Relaxed point defects in Hg2BeTe3 (Cc)

Each is one defect in a periodic cell, named by the atoms that it adds and removes. Nearby atoms may have rearranged, and its site needn't be the most stable one. Unless it was free, the lattice is the bulk crystal's, which may come from another functional.

Hg in place of one Te atom (Be8Hg17Te23, charge +2), relaxed in r2SCAN+rVV10:
48
Lattice="-6.1757 6.6378 7.14 -6.1757 -6.6378 7.14 8.9497 6.6378 7.1346" pbc="T T T"
Hg -1.152 -1.228 3.593
Te -2.639 1.039 4.346
Te 1.436 2.986 4.293
Hg -2.131 1.453 7.04
Hg 1.351 3.246 7.139
Be -2.382 5.629 7.162
Be 5.217 5.637 7.164
Hg -3.961 -1.134 7.861
Te -3.556 3.637 7.941
Te 4.046 3.635 7.917
Te -0.049 5.538 7.898
Te 7.528 5.512 7.914
Te 0.284 0.83 8.216
Te -3.617 7.487 8.234
Te 3.994 7.476 8.229
Be -7.333 0.99 10.716
Be 0.249 1.016 10.709
Hg 3.884 3.422 10.717
Hg 0.152 5.446 10.729
Be 3.992 7.646 10.711
Be -3.505 7.651 10.685
Hg -7.488 -3.193 10.828
Hg -3.565 3.479 10.758
Hg 0.187 10.057 10.834
Hg -3.583 -1.193 11.039
Te -4.999 1.144 11.4
Te 2.542 1.113 11.48
Te -8.519 3.013 11.493
Te -0.905 2.997 11.507
Te -1.219 7.754 11.472
Te 2.875 9.648 11.504
Te -8.546 -0.833 11.828
Te -0.924 -0.848 11.806
Te -4.732 5.809 11.762
Te 2.811 5.778 11.779
Be 2.536 5.648 14.17
Be -4.7 5.651 14.209
Hg -4.816 1.196 14.28
Hg 2.69 1.199 14.303
Hg -8.301 2.877 14.268
Hg -1.066 3.172 14.314
Hg -1.076 7.809 14.305
Hg 2.706 9.825 14.299
Te -5.835 3.698 15.118
Te 1.653 3.654 15.122
Te -2.419 5.499 15.061
Te 1.595 7.492 15.367
Hg -2.212 5.463 17.907

Hg in place of one Te atom (Be8Hg17Te23, charge -2), relaxed in r2SCAN+rVV10:
48
Lattice="-6.1757 6.6378 7.14 -6.1757 -6.6378 7.14 8.9497 6.6378 7.1346" pbc="T T T"
Hg -1.332 -1.207 3.804
Hg -1.221 3.226 3.84
Te 1.571 3.22 4.175
Te -2.732 1.041 4.664
Hg 1.318 3.13 6.945
Be -2.325 5.68 7.062
Hg -6.237 -5.413 7.24
Hg -6.184 3.223 7.218
Be 5.277 5.629 7.203
Hg -4.292 -1.084 7.43
Te -0.025 5.511 7.779
Hg -2.633 -3.305 7.908
Te 4.005 3.687 7.931
Hg -2.681 1.152 8.021
Te -3.551 3.821 8.017
Te 7.539 5.527 8.059
Te 0.347 0.864 8.246
Te 4.005 7.485 8.201
Te -3.611 7.36 8.259
Hg -2.687 -1.127 9.793
Hg -0.009 5.435 10.586
Be -7.272 1.002 10.697
Be 0.391 1.043 10.718
Be 4.041 7.628 10.698
Be -3.624 7.677 10.739
Hg 4.195 3.478 10.767
Hg -3.867 3.387 10.887
Te -4.896 0.823 11.262
Te -0.991 2.963 11.438
Te -1.276 7.792 11.444
Te 2.655 1.221 11.532
Te 2.891 9.63 11.515
Te 2.647 5.754 11.563
Te -8.51 -0.888 11.746
Te -8.387 2.914 11.779
Te -0.72 -0.847 11.862
Te -4.776 5.836 11.878
Be 2.465 5.634 13.986
Hg -4.763 1.161 14.058
Hg -1.02 3.16 14.256
Be -4.665 5.632 14.339
Hg -1.085 7.886 14.299
Te -5.824 3.585 14.959
Te -2.358 5.509 15.066
Te 1.59 3.665 15.151
Te 1.549 7.513 15.31
Hg -5.935 3.411 17.767
Hg -2.229 5.486 17.922

Hg in place of one Te atom (Be8Hg17Te23, charge -4), loosely relaxed in r2SCAN+rVV10:
48
Lattice="-6.1757 6.6378 7.14 -6.1757 -6.6378 7.14 8.9497 6.6378 7.1346" pbc="T T T"
Hg -1.328 -0.944 3.717
Te -2.657 1.397 4.295
Hg 2.006 2.282 4.795
Hg 0.708 3.538 6.78
Be -2.443 5.714 7.047
Hg -2.417 1.104 7.123
Hg -2.455 -3.316 7.233
Hg -6.025 3.176 7.173
Be 5.316 5.606 7.2
Hg -6.341 -5.299 7.369
Te 3.894 3.744 7.869
Te -3.889 -1.103 8.046
Te -3.431 3.657 8.028
Te 7.609 5.498 7.976
Te -0.255 5.792 8.125
Te -3.6 7.543 8.185
Te 3.992 7.501 8.179
Te 0.185 0.852 8.34
Hg 4.309 3.28 10.582
Be -3.151 7.435 10.573
Be -7.256 0.888 10.689
Be 4.033 7.676 10.677
Hg -6.479 -3.127 10.806
Be 0.267 1.05 10.764
Hg -4.456 3.449 10.921
Hg 0.458 5.147 10.955
Hg -3.641 -1.814 11.2
Te -4.864 0.755 11.265
Te -1.182 2.967 11.304
Te -0.904 7.616 11.409
Te -8.207 3.016 11.542
Te 2.847 9.688 11.464
Te 2.571 1.259 11.567
Te -8.53 -0.906 11.742
Te 3.049 5.687 11.754
Te -4.715 6.02 11.839
Te -0.848 -0.778 11.894
Hg -4.835 1.103 14.044
Hg -1.114 3.205 14.086
Be 2.829 5.616 14.209
Hg -1.164 7.968 14.202
Be -4.75 5.736 14.363
Te -5.835 3.611 14.992
Te 1.463 3.794 15.061
Te -2.433 5.574 15.062
Te 1.57 7.523 15.297
Hg -6.057 3.551 17.84
Hg -2.225 5.576 17.929

Hg in place of one Te atom (Be8Hg17Te23, charge -1, atomic moments summing to 0.6 μB), relaxed in r2SCAN+rVV10:
48
Lattice="-6.1757 6.6378 7.14 -6.1757 -6.6378 7.14 8.9497 6.6378 7.1346" pbc="T T T"
Hg -1.334 -1.208 3.712
Hg -1.21 3.244 3.83
Te 1.605 3.218 4.163
Te -2.692 1.029 4.671
Hg 1.354 3.182 6.973
Be -2.325 5.668 7.091
Hg -6.191 -5.414 7.211
Hg -6.187 3.217 7.206
Be 5.248 5.633 7.161
Hg -4.243 -1.116 7.402
Hg -2.62 -3.298 7.789
Te -0.016 5.514 7.818
Te 4.035 3.665 7.925
Hg -2.626 1.088 8.013
Te -3.534 3.762 7.981
Te 7.527 5.536 7.983
Te 0.334 0.886 8.217
Te 4.009 7.486 8.216
Te -3.591 7.377 8.257
Hg -3.044 -1.027 10.035
Hg 0.05 5.415 10.637
Be -7.281 0.991 10.696
Be 0.372 1.032 10.694
Be 4.07 7.631 10.722
Be -3.58 7.674 10.723
Hg -3.825 3.448 10.822
Hg 4.199 3.426 10.757
Te -4.926 0.936 11.354
Te -0.982 2.959 11.435
Te -1.236 7.772 11.443
Te 2.64 1.187 11.513
Te 2.897 9.625 11.509
Te 2.727 5.732 11.62
Te -8.368 2.923 11.739
Te -8.497 -0.892 11.766
Te -0.787 -0.855 11.801
Te -4.784 5.859 11.847
Be 2.423 5.614 14.028
Hg -4.798 1.196 14.184
Hg -1.031 3.15 14.24
Be -4.692 5.656 14.301
Hg -1.097 7.844 14.289
Te -5.881 3.647 14.995
Te -2.38 5.482 15.059
Te 1.597 3.641 15.154
Te 1.571 7.498 15.315
Hg -5.928 3.408 17.802
Hg -2.202 5.473 17.92

Hg in place of one Te atom (Be8Hg17Te23, charge -3, atomic moments summing to 0.6 μB), relaxed in r2SCAN+rVV10:
48
Lattice="-6.1757 6.6378 7.14 -6.1757 -6.6378 7.14 8.9497 6.6378 7.1346" pbc="T T T"
Hg -1.317 -1.2 3.815
Hg -1.317 3.176 3.834
Te 1.499 3.193 4.198
Te -2.8 0.988 4.689
Hg 1.26 3.135 6.965
Be -2.362 5.705 7.095
Hg -4.286 -1.044 7.24
Hg -6.115 3.24 7.23
Be 5.326 5.641 7.223
Hg -6.131 -5.406 7.274
Hg -2.572 -3.16 7.653
Te -0.05 5.535 7.794
Te -3.453 3.718 7.949
Te 3.977 3.729 7.935
Hg -2.568 0.966 8.082
Te 7.589 5.542 8.076
Te 3.993 7.47 8.219
Te 0.433 0.837 8.309
Te -3.521 7.466 8.271
Hg -2.926 -1.315 9.877
Hg -0.065 5.41 10.608
Be -7.278 0.985 10.657
Be 4.001 7.599 10.701
Be -3.6 7.703 10.737
Be 0.397 1.029 10.779
Hg -3.912 3.427 10.763
Hg 4.154 3.486 10.783
Te -4.92 0.873 11.273
Te -1.031 2.932 11.442
Te -1.264 7.818 11.45
Te 2.887 9.634 11.516
Te 2.665 1.196 11.566
Te 2.582 5.752 11.575
Te -8.385 2.886 11.682
Te -8.515 -0.879 11.759
Te -0.785 -0.801 11.911
Te -4.749 5.85 11.879
Be 2.429 5.665 14.005
Hg -4.787 1.182 14.065
Hg -0.953 3.099 14.266
Be -4.597 5.62 14.349
Hg -1.098 7.942 14.313
Te -5.774 3.607 15.014
Te -2.285 5.495 15.036
Te 1.626 3.665 15.152
Te 1.538 7.545 15.292
Hg -5.961 3.5 17.835
Hg -2.205 5.476 17.883

Be in place of one Te atom (Be9Hg16Te23, charge +2), loosely relaxed in r2SCAN+rVV10:
48
Lattice="-6.1757 6.6378 7.14 -6.1757 -6.6378 7.14 8.9497 6.6378 7.1346" pbc="T T T"
Hg -1.118 -1.417 3.684
Te -2.599 0.969 4.296
Te 1.4 3.017 4.306
Hg -2.143 1.59 6.958
Be 5.186 5.601 7.099
Be -2.363 5.774 7.125
Hg 1.313 3.301 7.491
Te -3.52 3.769 7.935
Te -0.047 5.667 7.874
Te -6.905 -2.994 8.041
Hg -2.662 -2.328 7.99
Te 4.04 3.619 7.951
Te 7.446 5.446 7.993
Te 0.242 0.794 8.187
Te 3.983 7.449 8.197
Te -3.638 7.639 8.249
Be -4.628 -3.331 8.92
Hg -3.469 -1.226 10.672
Be 0.239 0.996 10.688
Be -7.32 1.107 10.7
Hg 0.22 5.602 10.722
Be -3.562 7.607 10.691
Be 4.02 7.637 10.698
Hg 4.241 3.387 10.775
Hg -3.482 3.473 10.774
Hg -7.698 -3.166 10.862
Te -4.918 1.085 11.225
Te 2.554 1.17 11.385
Te -1.237 7.844 11.422
Te 2.9 9.645 11.441
Te -0.791 3.075 11.463
Te -0.889 -0.905 11.755
Te -8.548 -0.729 11.801
Te 2.887 5.732 11.759
Te -4.691 5.767 11.8
Te -8.413 2.959 11.912
Hg -4.778 1.229 14.049
Be 2.356 5.731 14.079
Hg 2.688 0.952 14.151
Hg -1.284 3.147 14.193
Be -4.639 5.585 14.249
Hg -1.004 7.857 14.212
Hg 2.767 9.914 14.202
Te -5.953 3.665 14.907
Te -2.326 5.548 15.067
Te 1.625 7.6 15.34
Hg -5.906 3.425 17.69
Hg -2.226 5.491 17.914

Be in place of one Te atom (Be9Hg16Te23, charge -2), relaxed in r2SCAN+rVV10:
48
Lattice="-6.1757 6.6378 7.14 -6.1757 -6.6378 7.14 8.9497 6.6378 7.1346" pbc="T T T"
Hg 0.613 2.64 3.047
Hg -1.445 -1.085 3.797
Te -2.52 1.437 4.233
Be 2.408 2.795 4.568
Hg 1.237 2.684 6.516
Hg -2.529 1.105 7.013
Be -2.302 5.54 7.002
Be -6.186 -1.01 7.188
Hg -6.232 3.214 7.231
Be 5.298 5.684 7.235
Hg -2.612 -3.365 7.256
Te -0.005 5.35 7.819
Te -3.514 3.601 7.948
Te -3.927 -1.058 8.042
Te 3.893 3.844 7.964
Te 7.563 5.562 8.027
Te -3.586 7.36 8.015
Te 3.938 7.504 8.296
Te 0.046 0.806 8.35
Be -3.828 7.485 10.436
Hg 0.272 5.405 10.566
Hg 3.962 3.566 10.739
Be -7.359 0.943 10.771
Be 0.2 1.077 10.799
Hg -3.685 3.464 10.791
Be 4.061 7.744 10.779
Hg -3.905 -1.572 11.249
Te -5.003 1.078 11.438
Te 2.574 1.174 11.37
Te -1.663 8.097 11.487
Te 2.773 9.709 11.52
Te -8.514 2.984 11.561
Te -0.945 3.11 11.633
Te -8.324 -1.124 11.698
Te -4.853 5.777 11.837
Te 2.759 5.901 11.85
Te -1.004 -0.685 11.934
Hg 2.638 1.232 14.152
Hg -4.962 1.147 14.297
Be -4.807 5.675 14.385
Hg -1.112 3.22 14.482
Hg -1.193 8.02 14.505
Te -5.976 3.627 15.078
Te -2.467 5.592 15.11
Te 1.653 3.645 15.247
Te 1.519 7.514 15.382
Hg -6.117 3.658 17.91
Hg -2.037 5.476 18.018

Be in place of one Te atom (Be9Hg16Te23, charge -4), relaxed in r2SCAN+rVV10:
48
Lattice="-6.1757 6.6378 7.14 -6.1757 -6.6378 7.14 8.9497 6.6378 7.1346" pbc="T T T"
Hg -1.286 -1.158 3.759
Te -2.638 1.211 4.327
Te 1.572 3.082 4.406
Hg 1.089 2.994 7.137
Hg -2.846 -2.836 7.233
Be 5.226 5.631 7.209
Be -2.379 5.681 7.185
Hg -6.022 -5.471 7.265
Hg -6.067 3.266 7.265
Hg -2.971 0.644 7.354
Be -4.234 -1.179 7.865
Te -3.358 3.579 7.869
Te 3.899 3.7 7.944
Te -0.045 5.504 7.861
Te 7.549 5.545 7.995
Te 3.874 7.462 8.21
Te 0.191 0.701 8.339
Te -3.422 7.576 8.27
Hg -3.288 -1.221 9.983
Be -7.25 0.999 10.619
Hg -7.277 -3.212 10.741
Hg -3.711 3.414 10.669
Hg 0.266 5.431 10.708
Be 4.033 7.673 10.659
Be 0.314 0.985 10.787
Hg 4.133 3.453 10.77
Be -3.575 7.636 10.752
Te -4.954 0.999 11.386
Te 2.62 1.154 11.537
Te -8.366 2.912 11.544
Te -0.929 2.997 11.498
Te -1.219 7.736 11.495
Te 2.845 9.654 11.514
Te -8.501 -0.843 11.776
Te 2.859 5.789 11.781
Te -0.949 -0.813 11.894
Te -4.727 5.763 11.865
Hg -4.964 1.259 14.169
Be 2.798 5.711 14.241
Hg -0.844 3.017 14.387
Be -4.636 5.591 14.398
Hg -1.05 7.953 14.371
Te 1.752 3.675 15.033
Te -2.29 5.475 15.003
Te -5.96 3.664 15.073
Te 1.588 7.535 15.29
Hg -2.191 5.465 17.833
Hg -6.057 3.49 17.891

Be in place of one Te atom (Be9Hg16Te23, charge +1, atomic moments summing to 0.6 μB), loosely relaxed in r2SCAN+rVV10:
48
Lattice="-6.1757 6.6378 7.14 -6.1757 -6.6378 7.14 8.9497 6.6378 7.1346" pbc="T T T"
Hg -1.199 -1.225 3.743
Hg -1.13 3.339 4.116
Te 1.68 3.278 4.224
Te -2.655 1.052 4.527
Be 5.228 5.651 7.033
Hg -6.121 3.324 7.125
Be -2.318 5.748 7.123
Hg -2.54 1.238 7.4
Hg 1.327 3.261 7.461
Hg -2.516 -3.091 7.595
Te 4.069 3.656 7.91
Te -0.009 5.647 7.887
Te -3.5 3.806 8.02
Te 7.461 5.496 8.008
Te -6.914 -2.915 8.141
Te 0.241 0.815 8.206
Te 4.062 7.485 8.228
Te -3.699 7.492 8.294
Be -4.559 -3.272 8.907
Hg -3.577 -0.814 9.032
Be -7.209 1.036 10.748
Be 0.282 0.955 10.717
Hg 4.153 3.424 10.74
Be 4.039 7.694 10.724
Hg 0.144 5.527 10.754
Be -3.587 7.686 10.772
Hg -3.713 3.384 10.861
Te -4.836 0.857 11.268
Te 2.596 1.158 11.411
Te -0.87 3.03 11.444
Te -1.223 7.829 11.422
Te 2.819 9.656 11.474
Te -1.123 -0.761 11.708
Te 2.861 5.772 11.732
Te -8.485 -0.814 11.808
Te -8.409 2.978 11.774
Te -4.718 5.803 11.851
Hg -4.689 1.203 14.107
Be 2.39 5.736 14.071
Hg 2.517 1.131 14.184
Hg -1.284 3.197 14.17
Hg -0.988 7.86 14.23
Be -4.668 5.62 14.3
Te -5.846 3.617 15.022
Te -2.335 5.561 15.113
Te 1.658 7.614 15.356
Hg -6.064 3.602 17.892
Hg -2.17 5.443 17.989

Be in place of one Te atom (Be9Hg16Te23, charge -1, atomic moments summing to 0.6 μB), relaxed in r2SCAN+rVV10:
48
Lattice="-6.1757 6.6378 7.14 -6.1757 -6.6378 7.14 8.9497 6.6378 7.1346" pbc="T T T"
Hg 0.382 2.498 3.286
Hg -1.481 -1.132 3.765
Te -2.515 1.402 4.271
Be 2.344 2.78 4.595
Hg 1.305 3.326 6.66
Be -2.378 5.576 7.024
Hg -2.409 1.083 7.075
Be 5.268 5.681 7.145
Be -6.14 -1.012 7.248
Hg -6.246 3.209 7.23
Hg -2.592 -3.376 7.268
Te -3.512 3.579 7.909
Te -0.073 5.561 7.914
Te 3.963 3.786 7.981
Te 7.52 5.544 7.99
Te -3.876 -1.068 8.116
Te -3.65 7.397 8.051
Te 0.229 0.978 8.168
Te 3.961 7.5 8.258
Be -3.888 7.457 10.475
Hg 0.406 5.285 10.634
Be 0.194 1.063 10.687
Hg -3.64 3.446 10.716
Be 4.068 7.74 10.743
Be -7.384 0.94 10.778
Hg 3.9 3.469 10.793
Hg -4 -1.577 11.219
Te -5.021 1.092 11.426
Te 2.542 1.084 11.366
Te -1.759 8.139 11.498
Te 2.759 9.673 11.515
Te -8.551 2.958 11.576
Te -0.938 3.059 11.598
Te -8.326 -1.134 11.721
Te -1.066 -0.701 11.83
Te -4.879 5.696 11.804
Te 2.845 5.877 11.881
Hg 2.621 1.213 14.15
Hg -4.861 1.263 14.245
Be -4.784 5.681 14.305
Hg -1.01 3.205 14.469
Hg -1.182 7.923 14.483
Te -5.984 3.681 15.077
Te -2.46 5.524 15.088
Te 1.694 3.629 15.268
Te 1.527 7.504 15.39
Hg -6.111 3.634 17.897
Hg -2.017 5.411 17.986

Be in place of one Te atom (Be9Hg16Te23, charge -3, atomic moments summing to 0.6 μB), relaxed in r2SCAN+rVV10:
48
Lattice="-6.1757 6.6378 7.14 -6.1757 -6.6378 7.14 8.9497 6.6378 7.1346" pbc="T T T"
Hg -1.253 -1.17 3.842
Te -2.618 1.198 4.386
Te 1.632 3.124 4.359
Be -6.066 -0.895 7.054
Hg 1.148 2.969 7.101
Hg -3.128 -3.083 7.207
Hg -6.141 3.322 7.249
Be -2.316 5.639 7.159
Be 5.242 5.64 7.21
Hg -6.105 -5.464 7.257
Hg -3.413 0.764 7.288
Te -3.416 3.6 7.92
Te 3.955 3.668 7.904
Te 0.018 5.493 7.855
Be -4.128 -1.253 8.022
Te 7.529 5.565 8.064
Te 3.954 7.526 8.181
Te 0.073 0.729 8.279
Te -3.479 7.456 8.271
Hg -3.031 -1.15 10.011
Be 4.074 7.682 10.643
Be -7.211 0.977 10.66
Be 0.335 1.006 10.724
Hg -3.737 3.389 10.742
Hg 4.16 3.453 10.714
Hg 0.202 5.439 10.694
Hg -7.238 -3.237 10.794
Be -3.563 7.644 10.753
Te -4.909 0.942 11.407
Te 2.628 1.19 11.521
Te -0.92 2.995 11.491
Te -1.205 7.755 11.482
Te 2.858 9.645 11.512
Te -8.355 2.902 11.57
Te 2.875 5.792 11.727
Te -8.479 -0.866 11.785
Te -0.826 -0.827 11.892
Te -4.708 5.776 11.88
Hg -4.917 1.294 14.202
Hg -0.869 3.162 14.345
Hg -1.034 7.876 14.346
Be -4.724 5.609 14.397
Te -6.077 3.673 14.995
Te 1.783 3.719 15.062
Te -2.371 5.494 15.064
Te 1.627 7.531 15.304
Hg -6.011 3.469 17.785
Hg -2.197 5.477 17.913
